Relaxed structures: amorphous As41Ge5S46.4Te7.6

A learned potential made each cell by melting and quenching, and set its density. DFT then relaxed only the atoms.

A cell of the glass (As32Ge4S36Te6), relaxed in r2SCAN-D3:
78
Lattice="13.0519 0 0 0 13.0519 0 0 0 13.0519" pbc="T T T"
Ge 8.251 1.273 0.327
S 2.704 3.127 0.321
As 1.779 9.009 0.28
As 3.84 1.219 0.48
S 11.271 11.488 0.632
As 10.316 9.347 0.909
S 9.808 2.414 1.444
Te 9.99 6.12 1.407
S 6.892 0.08 1.604
As 8.393 4.068 2.084
S 0.709 8.701 2.24
As 5.467 1.706 2.337
S 3.975 9.609 2.264
As 2.547 12.979 2.264
Ge 1.946 3.397 2.393
S 0.339 4.925 2.364
S 8.878 10.258 2.439
As 7.242 8.714 2.471
S 1.081 1.434 2.995
S 5.141 5.838 2.972
As 2.53 8.541 3.631
S 4.314 0.282 3.678
As 5.561 9.989 3.897
Te 3.87 4.05 4.107
S 8.039 7.425 4.153
S 8.835 4.128 4.32
As 0.606 5.622 4.517
S 11.715 6.833 4.471
As 8.096 2.002 4.714
S 7.594 11.938 4.794
As 6.183 6.455 4.919
S 10.199 1.207 5.031
As 12.848 10.388 4.978
S 2.049 10.22 5.154
S 5.11 8.427 5.449
S 0.008 3.648 5.492
As 9.766 12.095 5.493
As 12.619 8.102 6.128
S 12.646 11.919 6.639
As 5.724 0.828 6.933
S 7.433 2.326 6.882
As 6.935 11.64 6.955
As 3.461 3.333 7.293
S 10.772 8.285 7.398
As 0.947 3.567 7.544
S 9.025 12.089 7.655
S 4.378 5.32 7.955
S 1.044 5.721 8.15
Te 3.535 11.805 8.579
S 0.817 9.027 8.736
Ge 0.118 11.152 8.676
As 12.122 5.665 9.221
As 5.211 0.659 9.355
As 11.814 8.198 9.429
S 9.939 2.552 9.516
As 5.644 9.037 9.475
As 3.645 2.564 9.645
As 5.465 4.295 9.681
S 7.189 7.378 9.73
As 1.485 12.927 9.675
S 6.871 10.902 9.851
S 11.358 11.317 9.989
As 7.988 1.57 10.236
Te 11.908 2.056 10.785
As 3.416 6.991 11.003
Te 12.816 4.601 11.547
S 4.604 8.927 11.481
S 4.831 5.355 11.605
As 9.131 12.892 11.64
Te 9.586 5.805 11.79
As 9.126 9.333 11.758
Ge 12.486 10.988 11.894
S 1.343 12.167 11.853
S 7.128 2.703 12.042
As 7.527 7.436 11.989
S 12.907 8.787 12.118
As 7.424 11.101 12.062
S 2.419 6.844 13.029

A cell of the glass (As32Ge4S37Te6), relaxed in r2SCAN-D3:
79
Lattice="13.1079 0 0 0 13.1079 0 0 0 13.1079" pbc="T T T"
S 6.884 5.163 0.284
S 7.696 9.156 0.718
As 3.836 5.659 0.974
As 2.593 12.996 1.273
Ge 10.508 1.876 1.434
S 12.703 1.939 1.395
S 12.166 10.716 1.43
As 7.524 3.342 1.495
S 6.354 12.352 1.507
S 9.776 3.97 1.624
S 1.864 6.684 1.581
As 5.866 10.135 1.732
As 12.287 8.488 1.763
As 7.003 6.266 2.307
S 4.935 7.12 2.337
As 9.015 10.158 2.292
S 3.3 1.656 2.579
Te 2.74 10.96 2.927
As 10.116 8.068 2.95
S 9.885 0.556 3.115
S 6.689 4.233 3.382
As 7.092 10.344 3.904
As 1.082 12.642 4.059
S 12.364 5.615 4.151
As 10.14 2.237 4.602
As 2.861 1.213 4.708
As 1.075 4.362 4.772
S 6.875 8.288 4.818
S 2.827 5.836 4.898
Te 11.122 8.981 5.155
S 4.668 13.069 5.281
S 12.217 1.905 5.408
S 9.594 5.501 5.69
As 11.587 6.55 6.063
Te 3.268 9.493 6.054
S 0.611 11.678 6.063
As 8.817 1.106 6.36
Ge 12.169 0.064 6.681
As 5.673 8.619 6.731
S 10.068 12.384 6.675
S 0.894 4.299 7.021
As 2.738 5.646 7.135
As 6.894 10.775 7.164
As 5.044 1.014 7.269
As 8.246 6.014 7.435
S 7.57 3.888 7.842
Te 1.701 8.03 7.76
S 2.838 1.135 7.866
As 9.632 2.926 7.939
As 5.115 11.906 8.526
S 12.725 0.893 8.661
S 8.318 9.89 8.671
Te 10.137 6.424 9.236
As 0.743 12.311 9.641
S 9.442 1.554 9.689
As 6.99 8.35 9.711
S 4.154 9.755 9.826
As 2.853 0.45 10.015
S 4.422 3.402 10.051
As 2.228 2.854 10.409
Te 6.802 12.511 10.367
S 8.603 7.311 10.906
As 6.03 2.126 11.004
S 12.137 2.993 11.125
As 5.722 9.872 11.272
As 9.86 2.904 11.445
S 11.309 9.472 11.382
S 0.188 6.645 11.514
S 13.021 12.677 11.72
S 3.858 6.758 12.055
S 1.875 9.769 12.349
As 11.46 7.572 12.543
Ge 12.897 10.591 12.45
Ge 1.868 7.551 12.634
S 9.559 1.021 12.723
S 2.044 3.215 12.672
S 4.973 1.741 12.915
As 12.973 3.768 13.087
As 4.737 12.623 13.082

A cell of the glass (As34Ge4S38Te6), relaxed in r2SCAN-D3:
82
Lattice="13.2653 0 0 0 13.2653 0 0 0 13.2653" pbc="T T T"
Te 10.817 1.9 0.174
As 5.864 6.572 0.227
As 8.529 10.719 0.533
S 7.894 4.089 1.108
As 8.466 1.861 1.297
As 3.357 8.929 1.29
S 1.741 2.669 1.64
As 3.933 3.438 1.633
S 4.222 10.97 1.838
Te 0.511 11.212 1.832
S 9.62 12.227 1.838
As 2.666 12.671 1.991
As 11.029 5.373 2.191
S 13.168 6.086 2.393
Te 11.554 2.741 2.668
S 4.946 1.864 2.974
S 11.285 8.752 3.084
S 3.324 4.895 3.259
As 8.042 12.15 3.462
As 1.621 3.463 3.756
Te 7.984 6.534 3.825
S 8.228 9.917 3.886
As 12.82 7.494 4.139
S 2.503 12.867 4.286
Ge 3.261 1.698 4.452
As 5.345 9.868 4.668
Te 5.593 7.277 4.904
As 10.233 9.58 4.909
S 9.217 0.011 5.01
S 3.126 9.277 5.087
S 11.376 6.151 5.379
As 0.283 11.044 5.694
As 9.52 7.298 5.846
As 7.274 0.859 5.861
As 8.034 3.231 6.08
S 3.956 1.767 6.573
S 5.999 10.822 6.644
As 4.573 3.954 6.65
S 12.726 12.86 6.728
As 2.489 10.547 6.824
S 12.542 9.365 6.879
S 9.887 2.843 7.244
S 0.444 2.552 7.617
As 7.157 9.202 7.65
As 1.201 8.699 7.897
S 7.473 0.371 8.033
As 1.099 0.422 8.057
As 6.569 3.575 8.066
S 9.148 10.276 8.128
S 6.83 5.82 8.228
As 3.087 4.759 8.483
As 9.536 1.063 8.607
S 4.285 8.156 9.203
As 12.415 2.438 9.488
Ge 4.969 6.048 9.486
S 11.433 7.675 9.706
S 1.176 10.04 9.735
S 5.157 11.396 9.681
S 3.343 2.908 9.756
As 6.075 9.366 9.921
As 9.671 9.194 10.063
S 0.194 0.568 10.193
S 8.964 4.258 10.636
S 0.026 4.083 10.751
Ge 12.666 9.176 10.768
S 11.103 10.768 10.841
As 8.954 2.006 10.946
S 6.755 1.605 11.04
As 1.959 3.196 11.515
As 5.124 5.011 11.727
As 4.252 11.485 11.765
S 8.311 11.784 11.808
S 3.545 0.191 11.985
Te 2.677 5.661 12.208
S 7.916 7.097 12.615
Ge 8.974 5.108 12.709
S 0.057 8.431 12.773
S 4.917 8.562 12.91
As 1.63 10.038 13.056
As 6.511 12.029 13.084
As 6.4 1.313 13.228
S 11.094 5.564 13.218

A cell of the glass (As32Ge4S36Te6), relaxed in r2SCAN-D3:
78
Lattice="13.0519 0 0 0 13.0519 0 0 0 13.0519" pbc="T T T"
As 10.393 0.962 0.002
As 1.604 10.57 0.398
As 10.139 10.533 0.488
As 1.34 2.173 0.605
S 1.797 4.425 0.617
S 3.479 1.563 0.673
S 5.802 5.423 0.88
Ge 5.443 7.591 0.892
As 3.801 10.102 1.424
S 3.502 7.927 1.936
S 11.457 9.368 1.881
S 7.026 8.708 2.038
S 1.346 12.174 1.982
S 10.628 0.833 2.242
As 9.021 5.57 2.435
Te 12.6 5.263 2.613
As 3.935 2.18 2.809
As 9.396 12.155 3.074
Te 5.257 13.002 3.097
As 5.901 5.301 3.194
As 3.051 11.468 3.335
S 7.69 3.996 3.506
As 7.512 7.167 3.607
As 11.533 10.879 3.634
S 10.648 5.978 3.912
Te 1.597 1.636 3.959
As 0.689 3.988 4.661
S 1.259 9.43 5.121
S 10.748 9.528 5.241
S 3.89 7.182 5.322
Te 9.019 0.243 5.369
As 11.56 3.081 5.448
As 4.639 10.367 5.744
S 4.672 3.764 5.784
As 11.521 0.621 6.04
S 4.133 12.472 6.399
S 12.64 6.95 6.624
As 2.86 8.808 6.627
As 12.573 9.211 6.595
Ge 4.269 5.685 6.89
S 6.285 9.676 7.19
S 4.704 2.575 7.477
S 1.139 1.8 7.784
As 12.314 3.178 7.775
S 2.379 5.28 8.017
S 10.924 1.411 8.098
As 6.925 11.681 8.063
S 9.715 6.104 8.217
S 5.943 6.299 8.219
S 7.711 3.284 8.358
Ge 2.755 3.146 8.477
As 3.453 12.692 8.503
S 2.07 10.964 8.62
As 11.923 6.404 8.706
Te 9.195 11.215 9.221
As 9.474 4.214 9.45
As 6.116 4.434 9.525
S 11.842 8.478 9.582
As 5.4 11.514 10.017
As 2.778 9.983 10.519
As 8.27 9.159 10.574
S 3.089 2.934 10.659
S 5.741 0.581 10.81
As 7.947 1.229 10.926
S 12.671 3.342 11.001
S 1.529 6.799 11.08
As 1.229 1.759 11.167
As 7.908 5.094 11.151
As 12.789 8.108 11.615
S 5.308 8.353 11.819
S 2.696 11.778 11.858
As 6.548 10.252 11.965
Ge 0.442 5.122 12.054
Te 11.821 11.965 12.081
S 7.591 3.126 12.214
S 9.692 8.722 12.261
S 11.653 6.283 12.475
S 8.33 0.079 12.874

A cell of the glass (As32Ge4S37Te6), relaxed in r2SCAN-D3:
79
Lattice="13.1079 0 0 0 13.1079 0 0 0 13.1079" pbc="T T T"
S 3.894 1.501 0.21
As 10.33 4.354 0.187
As 5.494 11.004 0.229
S 1.158 3.568 0.378
As 0.77 12.899 0.686
As 3.328 8.112 0.841
Te 6.549 4.005 0.874
S 10.964 7.844 1.013
As 0.34 5.543 1.149
As 0.565 10.437 1.07
As 9.429 2.287 1.22
As 3.208 3.669 1.3
S 7.191 7.716 1.307
S 8.593 10.705 1.616
S 2.722 10.133 1.683
S 11.348 1.494 2.109
As 10.21 5.963 2.07
Te 2.415 6.262 2.609
Te 3.253 0.337 2.865
S 12.117 5.094 2.937
As 8.122 8.921 2.963
As 10.558 12.905 3.433
S 6.047 9.563 3.76
S 12.545 11.964 3.912
S 8.361 3.984 4.262
As 6.232 3.127 4.579
S 0.299 2.372 4.733
S 5.407 5.228 4.834
As 7.531 6.029 4.779
S 6.525 13.035 4.895
S 2.93 9.081 5.233
S 2.7 12.841 5.171
S 10.163 0.993 5.329
Ge 0.534 0.224 5.352
Ge 6.722 10.875 5.421
As 2.33 3.005 5.527
S 8.913 10.507 5.67
S 1.62 5.145 6.09
S 10.349 6.59 6.159
As 4.65 8.394 6.495
Ge 9.615 12.402 6.664
S 6.102 2.754 6.816
As 1.363 9.093 6.918
As 6.17 0.507 7.055
As 8.498 5.683 7.087
S 5.49 10.416 7.22
S 11.354 11.431 7.634
S 2.123 2.338 7.724
S 11.687 3.585 7.712
As 12.95 13.058 7.743
Ge 0.752 4.093 7.85
As 11.426 7.206 7.998
S 8.227 0.189 8.144
S 7.732 7.572 8.109
Te 1.705 11.278 8.345
Te 3.102 8.071 8.611
As 9.53 8.53 9.038
As 11.423 5.056 9.407
S 0.572 5.204 9.774
S 4.815 0.502 9.953
As 6.136 11.704 10.265
Te 4.349 3.923 10.516
S 1.531 0.69 10.629
S 8.534 2.759 10.83
S 9.42 7.51 11.098
S 12.09 9.446 11.202
S 4.751 10.21 11.305
As 12.696 13.004 11.418
As 5.528 1.875 11.614
S 11.785 1.968 11.63
As 11.522 7.384 11.942
As 1.129 9.847 11.851
As 9.718 1.236 12.045
As 8.219 4.658 12.037
S 1.876 7.714 12.258
S 7.053 12.351 12.259
As 2.722 12.883 12.305
As 4.5 5.155 12.794
As 7.51 9.583 13.074

A cell of the glass (As34Ge4S38Te6), relaxed in r2SCAN-D3:
82
Lattice="13.2653 0 0 0 13.2653 0 0 0 13.2653" pbc="T T T"
S 8.816 9.278 0.07
S 3.701 4.356 0.507
S 11.918 3.15 0.569
Ge 9.924 13.109 0.812
S 0.694 5.722 0.909
As 7.086 1.418 1.187
As 5.364 9.269 1.268
S 7.822 12.519 1.258
As 11.83 5.221 1.428
S 1.79 8.674 1.539
As 1.838 3.968 1.756
As 9.297 7.959 1.921
S 11.42 8.688 1.923
S 5.126 0.99 2.296
S 5.713 7.249 2.326
As 3.241 10.229 2.278
As 12.926 0.362 2.397
S 10.664 0.543 2.785
S 8.715 4.215 2.854
As 5.406 2.994 3.419
As 7.78 2.24 3.47
S 8.577 9.276 3.615
S 0.253 11.772 3.643
S 2.507 4.958 3.703
As 12.119 4.818 3.913
As 0.798 6.42 3.948
S 0.322 1.676 4.098
Ge 6.762 8.09 4.086
As 3.447 8.809 4.341
S 3.342 12.945 4.372
S 10.723 6.484 4.607
Ge 8.894 5.209 4.841
S 5.453 9.639 4.995
As 1.173 13.084 5.235
S 7.124 6.397 5.522
S 4.79 2.732 5.595
Ge 4.73 0.545 5.885
S 6.74 12.82 5.918
As 10.544 2.331 6.072
Te 2.146 10.21 6.141
S 1.151 6.463 6.196
S 8.891 3.785 6.555
As 0.182 8.448 6.7
S 0.74 2.869 7.133
As 9.748 0.39 7.524
As 5.965 11.821 7.816
S 4.261 0.073 8.019
As 11.965 2.823 8.097
As 3.416 4.866 8.307
Te 10.181 6.915 8.522
Te 5.072 7.842 8.49
S 11.736 0.601 8.606
As 8.759 9.066 8.597
S 8.21 1.435 8.83
As 2.302 2.654 8.789
As 6.706 5.781 8.831
S 0.931 8.375 8.824
S 11.9 10.77 9.116
S 5.308 4.039 9.233
As 0.296 6.287 9.456
As 7.474 12.775 9.731
As 6.881 8.666 10.24
As 10.19 10.348 10.18
Te 2.99 11.257 10.188
As 2.515 5.793 10.417
S 10.281 4.076 10.771
As 1.367 3.569 10.925
S 5.863 0.543 10.956
S 7.178 6.551 10.952
As 10.339 6.333 11.109
Te 0.597 0.478 11.271
S 12.554 6.751 11.419
As 4.649 12.186 11.942
As 3.523 2.958 12.023
S 9.787 1.187 12.24
S 1.806 10.524 12.15
As 2.285 8.35 12.658
S 4.549 8.323 12.687
As 9.862 3.337 12.908
Te 2.495 0.703 13.105
As 11.033 9.536 13.054
S 11.482 11.755 13.231
